Relaxed structures: Pm-3m Pd3Sn(100) on Fm-3m RbF(100)

1 cell of Pd3Sn(100) on 1 of RbF(100), with [001] along [011]; the film is strained by −1.0% and −1.0% in the plane and +1.3% along its normal. The learned potential PET-MAD placed the film on the substrate, for up to three pairs of terminations. DFT then relaxed up to 6 Å on each side of the interface, with the rest of the substrate held and the rest of the film rigid, and the same atoms of each slab alone.

The interface (7 F, 9 Pd, 7 Rb and 3 Sn atoms), relaxed in r2SCAN+rVV10:
26
Lattice="3.9514 0 0 0 3.9514 0 0 0 43.2" pbc="T T F"
Rb 0 0.001 6.831
F 1.975 1.975 6.884
F 0.001 0.005 9.606
Rb 1.985 1.984 9.636
Rb 0 0 12.431
F 1.976 1.976 12.431
F 0 0 15.225
Rb 1.976 1.976 15.225
Rb 0 0 18.019
F 1.976 1.976 18.019
F 3.946 0.033 20.784
Rb 1.972 2.007 20.823
Rb 0.01 0.038 23.542
F 1.983 2.02 23.651
Pd 1.967 2.052 26.381
Pd 3.942 0.079 26.54
Sn 1.966 0.076 28.335
Pd 3.942 2.054 28.432
Pd 3.942 0.078 30.421
Pd 1.966 2.053 30.406
Sn 1.967 0.077 32.385
Pd 3.941 2.054 32.42
Pd 3.946 0.077 34.434
Pd 1.97 2.053 34.432
Sn 1.97 0.077 36.388
Pd 3.944 2.054 36.424

The strained slab of Pm-3m Pd3Sn(100) alone (9 Pd and 3 Sn atoms), relaxed in r2SCAN+rVV10:
12
Lattice="3.9514 0 0 0 3.9514 0 0 0 23.04" pbc="T T F"
Pd 3.941 0.078 6.544
Pd 1.965 2.054 6.544
Sn 1.965 0.078 8.411
Pd 3.941 2.054 8.501
Pd 3.941 0.078 10.487
Pd 1.965 2.054 10.487
Sn 1.966 0.078 12.458
Pd 3.94 2.055 12.492
Pd 3.946 0.078 14.506
Pd 1.969 2.054 14.505
Sn 1.969 0.078 16.46
Pd 3.943 2.055 16.497

The interface (7 F, 9 Pd, 7 Rb and 3 Sn atoms), relaxed in r2SCAN+rVV10:
26
Lattice="3.9514 0 0 0 3.9514 0 0 0 43.2" pbc="T T F"
Rb 0 0.001 6.724
F 1.975 1.975 6.778
F 0.001 0.005 9.499
Rb 1.985 1.984 9.529
Rb 0 0 12.324
F 1.976 1.976 12.324
F 0 0 15.118
Rb 1.976 1.976 15.118
Rb 0 0 17.913
F 1.976 1.976 17.913
Rb 1.986 1.963 20.692
F 0.01 3.939 20.7
F 1.974 1.954 23.448
Rb 3.95 3.93 23.456
Pd 3.934 3.921 26.63
Sn 1.958 1.946 26.69
Pd 3.934 1.946 28.628
Pd 1.958 3.921 28.628
Pd 3.934 3.921 30.583
Sn 1.958 1.946 30.723
Pd 3.933 1.945 32.647
Pd 1.958 3.921 32.645
Pd 3.935 3.921 34.629
Sn 1.959 1.945 34.702
Pd 3.934 1.945 36.579
Pd 1.959 3.919 36.579

The strained slab of Pm-3m Pd3Sn(100) alone (9 Pd and 3 Sn atoms), relaxed in r2SCAN+rVV10:
12
Lattice="3.9514 0 0 0 3.9514 0 0 0 23.04" pbc="T T F"
Pd 3.933 3.919 6.509
Sn 1.957 1.943 6.629
Pd 3.933 1.943 8.541
Pd 1.957 3.918 8.541
Pd 3.933 3.918 10.501
Sn 1.956 1.943 10.642
Pd 3.931 1.942 12.566
Pd 1.957 3.918 12.565
Pd 3.934 3.918 14.549
Sn 1.958 1.942 14.621
Pd 3.933 1.942 16.498
Pd 1.958 3.916 16.499
